Relaxed point defects in La3Zn3SbAs2O3 (C2/m)

Each is one defect in a periodic cell, named by the atoms that it adds and removes. Nearby atoms may have rearranged, and its site needn't be the most stable one. Unless it was free, the lattice is the bulk crystal's, which may come from another functional.

One interstitial La atom (As12La19O18Sb6Zn18, charge +2, atomic moments summing to 0.5 μB), relaxed in r2SCAN:
73
Lattice="0 -12.4676 0 10.8067 -6.2338 0.0354 1.2373 -6.2338 10.8737" pbc="T T T"
O 8.404 -14.548 0.914
O 4.787 -12.47 0.89
O 1.203 -10.391 0.871
O 8.4 -10.388 0.914
O 4.804 -8.322 0.854
O 1.16 -6.235 0.944
O 8.425 -6.237 0.877
O 4.803 -4.148 0.856
O 1.205 -2.077 0.874
La 6.027 -6.237 1.411
La 9.61 -16.619 1.5
La 5.971 -14.562 1.487
La 2.406 -12.469 1.483
La 9.575 -12.47 1.492
La 5.972 -10.376 1.487
La 2.404 -8.348 1.498
La 9.61 -8.319 1.502
La 2.403 -4.124 1.499
As 7.093 -16.686 3.615
As 7.096 -8.232 3.613
As 3.543 -14.554 3.676
As 10.799 -14.632 3.728
As 3.533 -10.352 3.681
As 10.795 -10.288 3.742
Sb 3.763 -6.221 3.702
Sb 10.782 -18.687 3.781
Sb 7.059 -12.451 3.824
Zn 1.314 -6.245 4.128
Zn 8.352 -10.07 4.339
Zn 8.248 -18.697 4.426
Zn 8.362 -14.86 4.355
Zn 4.501 -12.45 4.452
Zn 4.843 -16.456 4.571
Zn 1.252 -14.577 4.577
Zn 1.248 -10.333 4.588
Zn 4.844 -8.463 4.57
La 9.621 -12.468 5.46
Zn 7.183 -16.588 6.303
Zn 3.592 -14.709 6.305
Zn 3.592 -10.238 6.314
Zn 7.184 -8.364 6.296
Zn 3.936 -6.248 6.426
Zn 10.991 -18.707 6.493
Zn 10.892 -14.863 6.584
Zn 10.879 -10.074 6.555
Zn 7.122 -12.455 6.757
Sb 8.458 -18.713 7.137
Sb 1.377 -6.248 7.057
As 4.89 -16.61 7.202
As 8.448 -14.648 7.178
Sb 4.672 -12.48 7.179
As 8.442 -10.298 7.188
As 4.899 -8.347 7.204
As 1.342 -14.483 7.264
As 1.338 -10.469 7.268
La 9.632 -20.781 9.417
La 6.029 -18.698 9.399
La 2.463 -16.604 9.395
La 9.632 -16.614 9.416
La 6.033 -14.576 9.383
La 9.667 -12.462 9.427
La 6.031 -10.352 9.384
La 2.464 -8.323 9.395
La 2.408 -12.463 9.47
O 7.275 -12.465 9.937
O 10.838 -22.853 10.004
O 7.232 -20.776 10.011
O 3.648 -18.697 9.992
O 10.817 -18.697 10.041
O 7.23 -16.623 10.009
O 3.632 -14.552 10.026
O 10.843 -14.544 10.004
O 3.631 -10.378 10.028

One interstitial Zn atom (As12La18O18Sb6Zn19, charge +2), loosely relaxed in r2SCAN:
73
Lattice="0 -12.4676 0 10.8067 -6.2338 0.0354 1.2373 -6.2338 10.8737" pbc="T T T"
O 8.422 -14.563 0.908
O 4.792 -12.482 0.892
O 1.206 -10.395 0.895
O 8.418 -10.386 0.897
O 4.811 -8.319 0.871
O 1.204 -6.232 0.9
O 8.403 -6.221 0.916
O 4.816 -4.147 0.882
O 1.191 -2.063 0.886
La 9.603 -16.607 1.498
La 5.992 -14.562 1.479
La 2.422 -12.471 1.485
La 9.625 -12.464 1.495
La 5.991 -10.397 1.474
La 2.406 -8.33 1.489
La 9.583 -8.328 1.494
La 6 -6.249 1.464
La 2.39 -4.133 1.498
As 7.135 -8.41 3.645
As 7.155 -16.625 3.736
As 3.549 -14.547 3.691
As 10.801 -14.518 3.714
As 3.618 -10.371 3.65
As 10.771 -10.315 3.703
Sb 10.793 -18.671 3.806
Sb 7.199 -12.475 3.763
Sb 3.597 -6.217 3.754
Zn 8.146 -18.822 4.311
Zn 4.651 -12.482 4.414
Zn 1.049 -6.161 4.401
Zn 8.443 -14.615 4.502
Zn 1.361 -10.197 4.462
Zn 4.831 -8.404 4.548
Zn 4.809 -16.501 4.576
Zn 1.268 -14.669 4.623
Zn 8.471 -10.313 4.566
Zn 9.629 -16.843 5.472
Zn 3.621 -14.648 6.346
Zn 3.619 -10.276 6.316
Zn 7.167 -8.451 6.267
Zn 7.102 -16.435 6.428
Zn 10.813 -14.596 6.416
Zn 10.783 -10.314 6.354
Zn 7.398 -12.413 6.498
Zn 3.809 -6.251 6.473
Zn 11.099 -18.841 6.602
Sb 8.451 -18.701 7.115
Sb 4.846 -12.465 7.136
As 1.26 -10.403 7.148
Sb 1.26 -6.243 7.131
As 4.845 -16.623 7.239
As 1.316 -14.657 7.24
As 8.469 -14.534 7.228
As 8.484 -10.331 7.221
As 4.887 -8.332 7.2
La 9.668 -20.795 9.428
La 6.026 -18.7 9.406
La 2.462 -16.621 9.424
La 9.656 -16.6 9.432
La 6.044 -14.557 9.395
La 2.441 -12.471 9.426
La 9.631 -12.452 9.423
La 6.056 -10.363 9.395
La 2.45 -8.321 9.399
O 10.839 -22.844 10.035
O 7.256 -20.763 9.995
O 3.654 -18.713 9.998
O 10.848 -18.691 10.005
O 7.245 -16.629 9.998
O 10.834 -14.551 10.016
O 3.635 -14.543 10.015
O 7.245 -12.462 9.99
O 3.624 -10.372 10.01

One interstitial Zn atom (As12La18O18Sb6Zn19, charge +1, atomic moments summing to 0.6 μB), loosely relaxed in r2SCAN:
73
Lattice="0 -12.4676 0 10.8067 -6.2338 0.0354 1.2373 -6.2338 10.8737" pbc="T T T"
O 8.416 -14.553 0.905
O 4.798 -12.476 0.896
O 1.206 -10.403 0.887
O 8.41 -10.387 0.888
O 4.812 -8.314 0.875
O 1.212 -6.219 0.886
O 8.412 -6.233 0.917
O 4.805 -4.146 0.882
O 1.192 -2.063 0.875
La 9.6 -16.602 1.511
La 5.992 -14.568 1.504
La 2.427 -12.474 1.487
La 9.632 -12.462 1.5
La 5.99 -10.385 1.485
La 2.399 -8.329 1.487
La 9.585 -8.339 1.503
La 6.013 -6.239 1.477
La 2.389 -4.127 1.496
As 7.152 -16.621 3.703
As 3.562 -14.554 3.692
As 10.808 -14.498 3.668
As 3.603 -10.37 3.664
As 10.769 -10.325 3.703
As 7.143 -8.395 3.659
Sb 10.814 -18.701 3.81
Sb 7.204 -12.473 3.776
Sb 3.599 -6.219 3.753
Zn 8.17 -18.8 4.312
Zn 4.65 -12.475 4.413
Zn 1.047 -6.169 4.384
Zn 8.47 -14.645 4.5
Zn 1.324 -10.198 4.456
Zn 4.837 -8.409 4.546
Zn 4.83 -16.507 4.565
Zn 1.272 -14.681 4.6
Zn 8.466 -10.305 4.569
Zn 9.635 -16.84 5.475
Zn 3.613 -14.65 6.346
Zn 3.611 -10.283 6.324
Zn 7.174 -8.464 6.293
Zn 7.135 -16.448 6.425
Zn 10.793 -14.634 6.405
Zn 10.784 -10.304 6.358
Zn 7.392 -12.421 6.51
Zn 3.802 -6.243 6.479
Zn 11.076 -18.811 6.614
Sb 8.435 -18.727 7.118
Sb 4.842 -12.467 7.139
Sb 1.248 -6.244 7.115
As 4.854 -16.616 7.225
As 1.306 -14.639 7.229
As 8.456 -14.518 7.247
As 1.285 -10.396 7.182
As 8.479 -10.347 7.228
As 4.882 -8.333 7.196
La 9.665 -20.802 9.422
La 6.019 -18.698 9.406
La 2.46 -16.611 9.407
La 9.652 -16.595 9.415
La 6.05 -14.555 9.397
La 2.43 -12.466 9.412
La 9.623 -12.455 9.423
La 6.057 -10.354 9.397
La 2.452 -8.326 9.385
O 10.844 -22.849 10.039
O 7.252 -20.759 10.014
O 3.647 -18.706 9.996
O 10.839 -18.697 10.006
O 7.241 -16.633 10.004
O 3.636 -14.542 10.011
O 10.839 -14.547 10.02
O 7.234 -12.449 10.003
O 3.635 -10.372 10.009

O in place of one Sb atom (As12La18O19Sb5Zn18, charge +1), loosely relaxed in r2SCAN:
72
Lattice="0 -12.4676 0 10.8067 -6.2338 0.0354 1.2373 -6.2338 10.8737" pbc="T T T"
O 8.383 -14.51 0.894
O 4.744 -12.467 0.904
O 1.225 -10.406 0.9
O 8.428 -10.362 0.903
O 4.811 -8.321 0.891
O 8.406 -6.271 0.932
O 1.204 -6.22 0.9
O 4.792 -4.136 0.889
O 1.175 -2.042 0.938
La 6.009 -14.549 1.51
La 2.369 -12.463 1.526
La 9.597 -12.484 1.489
La 5.991 -10.362 1.517
La 2.389 -8.321 1.506
La 9.594 -8.297 1.536
La 6.018 -6.231 1.511
La 2.391 -4.139 1.517
La 9.642 -16.685 1.607
O 10.52 -18.185 3.283
As 7.214 -16.592 3.695
As 10.745 -14.575 3.692
As 3.598 -14.546 3.705
As 3.436 -10.382 3.681
As 10.757 -10.364 3.732
As 7.271 -8.23 3.711
Sb 7.174 -12.41 3.792
Sb 3.602 -6.218 3.765
Zn 8.715 -18.563 4.246
Zn 0.917 -10.584 4.293
Zn 4.614 -12.408 4.419
Zn 1.051 -6.276 4.396
Zn 8.425 -14.607 4.526
Zn 4.905 -16.542 4.572
Zn 8.434 -10.236 4.581
Zn 4.856 -8.394 4.56
Zn 1.486 -15.054 4.701
Zn 7.207 -16.499 6.349
Zn 10.768 -14.674 6.309
Zn 3.567 -10.275 6.292
Zn 3.68 -14.645 6.416
Zn 10.733 -10.366 6.44
Zn 7.166 -8.436 6.356
Zn 7.396 -12.487 6.527
Zn 3.801 -6.235 6.499
Zn 11.021 -18.779 6.715
Sb 8.487 -18.727 6.976
As 1.229 -10.43 6.993
Sb 1.242 -6.281 7.123
As 4.895 -16.622 7.232
As 1.29 -14.623 7.152
As 8.481 -14.57 7.234
Sb 4.842 -12.446 7.155
As 4.854 -8.352 7.203
As 8.441 -10.383 7.256
La 9.645 -20.815 9.441
La 6.021 -18.702 9.417
La 2.445 -16.622 9.416
La 9.65 -16.596 9.417
La 6.062 -14.555 9.403
La 2.45 -12.465 9.427
La 9.627 -12.462 9.438
La 6.047 -10.363 9.414
La 2.444 -8.312 9.41
O 10.858 -22.866 10.041
O 7.246 -20.75 10.009
O 3.63 -18.721 10.018
O 10.86 -18.699 9.986
O 7.259 -16.652 10.025
O 10.87 -14.569 10.038
O 3.619 -14.539 10.018
O 7.234 -12.455 10.025
O 3.585 -10.363 10.026

O in place of one La atom (As12La17O19Sb6Zn18, charge -3), loosely relaxed in r2SCAN:
72
Lattice="0 -12.4676 0 10.8067 -6.2338 0.0354 1.2373 -6.2338 10.8737" pbc="T T T"
O 0.888 -10.88 0.839
O 5.284 -8.305 0.805
O 0.915 -5.828 0.862
O 4.792 -4.164 0.946
O 8.336 -14.573 0.998
O 4.773 -12.541 0.988
O 8.371 -10.438 0.982
O 8.429 -6.285 0.999
O 1.109 -2.079 0.95
La 5.955 -14.617 1.548
La 2.313 -12.51 1.519
La 5.962 -10.375 1.519
La 6.023 -6.257 1.542
La 2.331 -4.133 1.546
La 9.573 -16.652 1.597
La 9.585 -12.491 1.584
La 9.563 -8.368 1.582
As 3.442 -10.277 3.582
Sb 3.497 -6.331 3.691
As 7.095 -16.613 3.791
As 3.503 -14.613 3.763
As 10.679 -14.585 3.793
As 10.715 -10.39 3.801
As 7.141 -8.351 3.755
Sb 10.745 -18.729 3.885
Sb 7.062 -12.489 3.954
Zn 4.443 -12.396 4.062
Zn 0.993 -6.285 4.408
Zn 8.187 -18.707 4.476
Zn 1.19 -10.283 4.528
Zn 4.803 -8.426 4.533
Zn 4.754 -16.661 4.592
Zn 1.188 -14.673 4.625
Zn 8.407 -10.293 4.641
Zn 8.409 -14.699 4.678
Zn 3.632 -10.362 6.2
Zn 7.164 -16.551 6.443
Zn 3.633 -14.752 6.384
Zn 10.842 -14.743 6.418
Zn 10.846 -10.311 6.431
Zn 7.177 -8.46 6.389
Zn 3.799 -6.304 6.442
Zn 11.02 -18.751 6.598
Zn 7.646 -12.533 6.625
Sb 5.071 -12.557 6.83
Sb 8.449 -18.754 7.186
As 4.861 -8.419 7.198
Sb 1.258 -6.285 7.164
As 4.865 -16.699 7.28
As 8.53 -14.668 7.344
As 1.324 -14.603 7.264
As 1.368 -10.469 7.254
As 8.533 -10.377 7.271
O 4.76 -12.448 8.933
La 5.994 -10.461 9.438
La 2.43 -8.353 9.431
La 9.61 -20.816 9.486
La 6.025 -18.759 9.462
La 9.625 -16.69 9.48
La 2.431 -16.642 9.496
La 5.897 -14.502 9.489
La 2.52 -12.576 9.546
La 9.644 -12.481 9.494
O 3.566 -14.715 9.907
O 3.69 -18.802 10.015
O 10.72 -22.837 10.076
O 7.229 -20.793 10.076
O 10.711 -18.78 10.084
O 7.242 -16.793 10.059
O 10.801 -14.618 10.098
O 7.376 -12.346 10.054
O 3.653 -10.207 10.093

O in place of one La atom (As12La17O19Sb6Zn18, charge -5), loosely relaxed in r2SCAN:
72
Lattice="0 -12.4676 0 10.8067 -6.2338 0.0354 1.2373 -6.2338 10.8737" pbc="T T T"
O 0.969 -10.929 0.846
O 5.43 -8.297 0.831
O 0.964 -5.638 0.795
O 4.899 -4.137 0.942
O 1.197 -2.059 0.94
O 8.262 -14.554 0.995
O 4.86 -12.47 0.955
O 8.419 -10.354 0.964
O 8.443 -6.284 0.98
La 9.676 -16.524 1.481
La 5.998 -14.555 1.538
La 9.697 -12.574 1.462
La 2.445 -12.495 1.52
La 6.057 -10.371 1.531
La 9.622 -8.338 1.539
La 6.097 -6.223 1.514
La 2.442 -4.075 1.5
Sb 3.554 -6.33 3.63
As 3.594 -10.374 3.675
As 10.784 -10.373 3.748
Sb 10.821 -18.676 3.836
As 7.181 -16.597 3.754
As 3.609 -14.582 3.755
As 10.793 -14.567 3.787
Sb 7.233 -12.465 3.829
As 7.211 -8.325 3.754
Zn 1.062 -6.242 4.417
Zn 8.27 -18.689 4.468
Zn 4.818 -16.651 4.549
Zn 1.265 -14.651 4.549
Zn 4.656 -12.438 4.456
Zn 1.306 -10.253 4.53
Zn 4.856 -8.432 4.51
Zn 8.496 -14.662 4.618
Zn 8.48 -10.279 4.618
Zn 3.624 -10.285 6.316
Zn 7.21 -16.522 6.386
Zn 3.659 -14.666 6.392
Zn 10.851 -14.635 6.416
Zn 10.82 -10.309 6.361
Zn 7.232 -8.42 6.368
Zn 3.839 -6.222 6.388
Zn 11.049 -18.673 6.545
Zn 7.391 -12.467 6.557
As 1.299 -14.582 7.145
Sb 8.487 -18.714 7.181
As 4.9 -16.629 7.228
Sb 4.845 -12.459 7.22
As 8.514 -10.374 7.24
As 4.905 -8.319 7.165
Sb 1.317 -6.199 7.195
As 8.498 -14.57 7.261
As 1.331 -10.374 7.269
La 6.068 -18.715 9.446
La 6.118 -10.32 9.431
La 2.528 -8.304 9.425
La 9.809 -20.794 9.504
La 9.668 -16.583 9.451
La 6.122 -14.558 9.473
La 9.645 -12.498 9.453
La 2.412 -16.385 9.607
La 2.379 -12.78 9.593
O 3.899 -14.59 9.829
O 10.625 -22.989 10.009
O 7.233 -20.757 10.031
O 3.796 -18.836 10.021
O 10.634 -18.578 9.992
O 7.271 -16.714 10.013
O 7.301 -12.357 9.997
O 10.885 -14.548 10.065
O 3.875 -10.102 10.051
O 1.206 -14.546 10.595

O in place of one Zn atom (As12La18O19Sb6Zn17, charge -2), loosely relaxed in r2SCAN:
72
Lattice="0 -12.4676 0 10.8067 -6.2338 0.0354 1.2373 -6.2338 10.8737" pbc="T T T"
O 8.484 -14.695 0.878
O 4.642 -12.465 0.887
O 1.191 -10.362 0.9
O 8.476 -10.246 0.888
O 4.76 -8.258 0.916
O 1.234 -6.23 0.892
O 4.759 -4.216 0.914
O 1.193 -2.105 0.897
O 8.392 -6.236 0.965
La 9.602 -16.63 1.547
La 2.381 -8.311 1.523
La 9.599 -8.31 1.549
La 5.974 -6.239 1.532
La 2.387 -4.153 1.529
La 6.045 -14.415 1.591
La 2.399 -12.47 1.559
La 9.467 -12.471 1.555
La 6.043 -10.528 1.601
O 7.244 -12.478 1.917
As 7.129 -16.581 3.747
As 3.475 -14.573 3.693
As 3.443 -10.311 3.684
As 7.121 -8.345 3.748
As 10.546 -14.507 3.788
As 10.566 -10.408 3.788
Sb 3.511 -6.217 3.811
Sb 10.762 -18.691 3.85
Zn 8.208 -18.703 4.439
Zn 4.768 -16.49 4.446
Sb 6.422 -12.474 4.379
Zn 0.939 -6.232 4.392
Zn 1.182 -14.72 4.493
Zn 1.164 -10.196 4.502
Zn 4.762 -8.422 4.46
Zn 8.204 -14.509 4.693
Zn 8.221 -10.431 4.683
Zn 3.605 -14.614 6.234
Zn 3.609 -10.306 6.225
Zn 7.163 -16.545 6.38
Zn 10.813 -14.666 6.401
Zn 10.811 -10.268 6.401
Zn 7.167 -8.405 6.38
Zn 3.842 -6.23 6.518
Zn 11.026 -18.698 6.561
Zn 7.65 -12.479 6.754
Sb 4.985 -12.465 6.948
Sb 1.26 -6.238 7.135
Sb 8.457 -18.709 7.189
As 4.864 -16.583 7.242
As 1.306 -14.564 7.229
As 1.312 -10.375 7.23
As 4.867 -8.351 7.24
As 8.521 -14.642 7.339
As 8.516 -10.319 7.343
La 6.007 -18.694 9.423
La 2.458 -16.605 9.407
La 2.435 -12.464 9.439
La 2.456 -8.319 9.402
La 9.681 -20.802 9.452
La 9.678 -16.596 9.456
La 6.062 -14.578 9.471
La 9.658 -12.465 9.476
La 6.064 -10.35 9.466
O 10.877 -22.904 10.038
O 3.595 -18.698 10.013
O 10.863 -18.695 10.043
O 3.654 -14.518 9.996
O 10.875 -14.496 10.043
O 7.251 -12.467 10.048
O 3.652 -10.404 10.001
O 7.238 -20.76 10.071
O 7.242 -16.641 10.077

O in place of one Zn atom (As12La18O19Sb6Zn17, charge -4), loosely relaxed in r2SCAN:
72
Lattice="0 -12.4676 0 10.8067 -6.2338 0.0354 1.2373 -6.2338 10.8737" pbc="T T T"
O 3.617 -6.26 0.362
O 1.157 -10.483 0.933
O 4.925 -8.527 0.94
O 1.183 -2.035 0.95
O 8.44 -14.578 0.968
O 4.819 -12.508 0.97
O 8.436 -10.434 0.958
O 1.017 -6.277 1.015
O 8.501 -6.251 0.962
O 4.916 -4.003 0.993
La 2.535 -8.196 1.509
La 5.824 -6.295 1.494
La 2.515 -4.353 1.54
La 9.624 -16.656 1.58
La 6.042 -14.546 1.578
La 2.406 -12.479 1.582
La 9.588 -12.5 1.58
La 6.031 -10.437 1.596
La 9.603 -8.34 1.596
As 3.57 -14.597 3.741
As 3.619 -10.338 3.711
As 7.106 -8.359 3.716
As 7.178 -16.633 3.763
As 10.808 -14.58 3.778
As 10.795 -10.387 3.767
Sb 10.803 -18.717 3.876
Sb 7.213 -12.495 3.9
Sb 3.692 -6.354 3.956
Zn 8.222 -18.791 4.389
Zn 4.598 -12.453 4.395
Zn 1.121 -6.233 4.407
Zn 1.33 -10.317 4.509
Zn 8.453 -10.231 4.548
Zn 4.83 -16.562 4.559
Zn 1.256 -14.678 4.595
Zn 8.488 -14.703 4.623
Zn 3.697 -10.158 6.245
Zn 7.043 -8.459 6.267
Zn 7.206 -16.56 6.423
Zn 3.616 -14.706 6.4
Zn 10.85 -14.713 6.431
Zn 10.775 -10.315 6.43
Zn 11.028 -18.702 6.615
Zn 7.419 -12.5 6.62
Zn 3.869 -6.356 6.581
Sb 8.448 -18.772 7.168
Sb 4.838 -12.489 7.155
Sb 1.261 -6.261 7.172
As 4.89 -16.646 7.286
As 1.291 -14.6 7.256
As 8.505 -14.614 7.286
As 1.361 -10.405 7.253
As 8.451 -10.372 7.271
As 4.905 -8.391 7.451
La 9.659 -20.814 9.456
La 6.054 -18.744 9.471
La 2.453 -16.66 9.458
La 9.673 -16.65 9.456
La 6.021 -14.524 9.502
La 9.671 -12.489 9.484
La 5.998 -10.478 9.536
La 2.466 -8.326 9.478
La 2.55 -12.486 9.553
O 3.591 -14.687 10.019
O 7.386 -12.513 10.005
O 10.834 -22.857 10.079
O 7.318 -20.77 10.087
O 3.672 -18.693 10.076
O 10.835 -18.738 10.059
O 7.297 -16.686 10.057
O 10.825 -14.595 10.088
O 3.561 -10.326 10.06

As in place of one O atom (As13La18O17Sb6Zn18, charge -1), relaxed in r2SCAN:
72
Lattice="0 -12.4676 0 10.8067 -6.2338 0.0354 1.2373 -6.2338 10.8737" pbc="T T T"
O 8.54 -14.597 0.943
As 4.904 -12.463 0.877
O 1.136 -10.373 0.878
O 8.548 -10.344 0.941
O 4.747 -8.177 0.933
O 1.225 -6.235 0.9
O 8.394 -6.235 0.95
O 4.748 -4.291 0.934
O 1.138 -2.102 0.878
La 6.172 -14.858 1.535
La 2.163 -12.47 1.46
La 9.636 -12.472 1.507
La 6.18 -10.075 1.528
La 2.385 -8.329 1.492
La 9.613 -8.31 1.55
La 6.001 -6.235 1.54
La 2.381 -4.146 1.493
La 9.611 -16.628 1.55
As 3.551 -14.595 3.677
As 10.772 -14.566 3.708
Sb 7.234 -12.455 3.744
As 10.77 -10.355 3.709
As 3.548 -10.332 3.685
As 7.194 -16.629 3.803
Zn 4.672 -12.464 3.813
As 7.196 -8.284 3.802
Sb 3.576 -6.229 3.779
Sb 10.783 -18.691 3.877
Zn 1.01 -6.23 4.396
Zn 8.257 -18.694 4.529
Zn 4.84 -16.512 4.527
Zn 4.841 -8.42 4.529
Zn 1.252 -14.666 4.553
Zn 8.46 -14.623 4.601
Zn 1.252 -10.261 4.558
Zn 8.46 -10.298 4.602
Zn 3.582 -14.577 6.265
Zn 3.582 -10.358 6.273
Zn 7.177 -16.51 6.437
Zn 10.781 -14.67 6.353
Zn 7.374 -12.472 6.434
Zn 10.78 -10.271 6.356
Zn 7.182 -8.427 6.434
Zn 3.723 -6.24 6.436
Zn 11.001 -18.704 6.593
Sb 4.842 -12.472 7.101
Sb 1.194 -6.242 7.111
Sb 8.443 -18.707 7.247
As 4.814 -16.579 7.192
As 1.271 -14.576 7.197
As 8.474 -14.56 7.205
As 1.269 -10.369 7.203
As 8.472 -10.388 7.205
As 4.822 -8.372 7.195
La 5.781 -18.696 9.007
La 9.672 -20.831 9.426
La 2.4 -16.584 9.362
La 9.679 -16.562 9.427
La 6.05 -14.488 9.396
La 2.439 -12.463 9.39
La 9.612 -12.463 9.44
La 6.05 -10.437 9.399
La 2.401 -8.341 9.362
O 3.458 -18.701 9.901
O 10.844 -22.899 10.037
O 10.884 -18.701 10.033
O 3.592 -14.549 10.012
O 10.845 -14.496 10.038
O 7.264 -12.463 10.02
O 3.594 -10.383 10.012
O 7.496 -21.26 10.079
O 7.506 -16.121 10.081

As in place of one La atom (As13La17O18Sb6Zn18, charge -2), loosely relaxed in r2SCAN:
72
Lattice="0 -12.4676 0 10.8067 -6.2338 0.0354 1.2373 -6.2338 10.8737" pbc="T T T"
O 0.865 -9.936 0.769
O 0.887 -2.609 0.8
O 8.367 -14.534 0.927
O 4.814 -12.523 0.89
O 8.388 -10.417 0.922
O 4.873 -8.268 0.895
O 1.194 -6.246 0.912
O 8.35 -6.24 0.932
O 4.836 -4.161 0.91
As 3.016 -11.823 0.999
La 9.544 -16.603 1.526
La 5.952 -14.598 1.523
La 9.616 -12.484 1.51
La 5.944 -10.341 1.499
La 2.405 -8.391 1.493
La 9.559 -8.366 1.539
La 6.013 -6.234 1.514
La 2.362 -4.183 1.523
Sb 10.923 -18.707 3.67
As 7.161 -16.622 3.74
As 3.565 -14.623 3.718
As 3.561 -10.381 3.717
As 7.165 -8.321 3.724
As 10.751 -14.561 3.766
Sb 7.159 -12.464 3.755
As 10.743 -10.401 3.787
Sb 3.586 -6.267 3.807
Zn 8.381 -18.709 4.362
Zn 4.583 -12.51 4.354
Zn 1.25 -14.671 4.491
Zn 1.239 -10.288 4.513
Zn 1.031 -6.255 4.454
Zn 4.837 -16.539 4.575
Zn 8.423 -14.649 4.565
Zn 8.413 -10.295 4.581
Zn 4.851 -8.454 4.562
Zn 3.593 -14.684 6.313
Zn 11.038 -18.709 6.417
Zn 7.193 -16.529 6.369
Zn 10.81 -14.653 6.39
Zn 3.599 -10.281 6.354
Zn 10.804 -10.293 6.404
Zn 7.184 -8.413 6.363
Zn 7.394 -12.471 6.488
Zn 3.802 -6.238 6.523
Sb 8.482 -18.714 7.124
Sb 4.846 -12.486 7.123
As 1.281 -14.576 7.229
As 8.472 -14.571 7.218
As 1.282 -10.38 7.223
As 8.463 -10.377 7.222
Sb 1.263 -6.243 7.206
As 4.879 -16.618 7.275
As 4.874 -8.332 7.252
La 6.058 -18.67 9.338
La 9.636 -20.799 9.426
La 9.656 -16.604 9.422
La 2.455 -16.534 9.437
La 6.052 -14.554 9.402
La 2.434 -12.467 9.412
La 9.599 -12.461 9.432
La 6.052 -10.373 9.408
La 2.425 -8.385 9.491
O 10.697 -22.867 10.006
O 7.238 -20.767 10.028
O 10.84 -18.707 10.035
O 7.288 -16.625 10.006
O 3.688 -14.471 9.976
O 10.74 -14.527 10.012
O 7.221 -12.451 10.005
O 3.715 -10.439 9.992
O 3.698 -18.774 10.057

As in place of one La atom (As13La17O18Sb6Zn18, charge -4), loosely relaxed in r2SCAN:
72
Lattice="0 -12.4676 0 10.8067 -6.2338 0.0354 1.2373 -6.2338 10.8737" pbc="T T T"
O 6.339 -8.315 0.511
O 0.527 -5.123 0.606
O 0.963 -10.813 0.791
O 8.363 -14.587 0.934
O 4.772 -12.525 0.934
O 8.331 -10.518 0.938
O 8.508 -6.22 0.942
O 4.853 -4.047 0.925
O 1.138 -2.014 0.897
As 3.034 -7.41 1.091
La 9.624 -16.631 1.529
La 5.984 -14.553 1.532
La 2.364 -12.474 1.5
La 9.578 -12.478 1.536
La 5.992 -10.354 1.517
La 9.523 -8.39 1.502
La 6.049 -6.238 1.476
La 2.371 -4.115 1.489
Sb 3.466 -6.371 3.621
As 7.146 -16.603 3.713
As 3.541 -14.582 3.729
As 3.527 -10.396 3.704
Sb 10.771 -18.728 3.841
As 10.719 -14.581 3.763
Sb 7.152 -12.463 3.836
As 10.725 -10.347 3.791
As 7.13 -8.33 3.768
Zn 8.217 -18.697 4.435
Zn 4.781 -16.625 4.435
Zn 0.968 -6.25 4.38
Zn 4.586 -12.461 4.465
Zn 1.226 -10.275 4.506
Zn 1.236 -14.659 4.606
Zn 8.432 -14.652 4.607
Zn 8.41 -10.288 4.629
Zn 4.785 -8.461 4.553
Zn 7.177 -16.546 6.346
Zn 3.568 -10.367 6.317
Zn 3.586 -14.69 6.378
Zn 10.752 -14.7 6.381
Zn 10.794 -10.278 6.392
Zn 7.184 -8.446 6.357
Zn 3.78 -6.324 6.53
Zn 11.011 -18.734 6.563
Zn 7.372 -12.507 6.571
As 4.846 -16.685 7.094
Sb 1.235 -6.266 7.123
Sb 8.438 -18.731 7.157
Sb 4.829 -12.522 7.227
As 8.471 -10.407 7.238
As 4.854 -8.401 7.182
As 1.279 -14.588 7.256
As 8.433 -14.618 7.293
As 1.262 -10.413 7.26
La 9.629 -20.828 9.423
La 6.004 -18.753 9.418
La 2.463 -16.607 9.447
La 6.054 -10.35 9.427
La 2.427 -8.361 9.421
La 9.604 -16.668 9.465
La 9.62 -12.486 9.464
La 6.096 -14.527 9.554
La 2.484 -12.476 9.589
O 3.679 -14.668 9.714
O 10.769 -22.846 10.006
O 7.24 -20.76 10.02
O 3.68 -18.769 9.956
O 10.711 -18.831 9.989
O 7.112 -16.792 9.987
O 10.805 -14.622 10.05
O 7.339 -12.234 9.961
O 3.754 -10.226 9.97
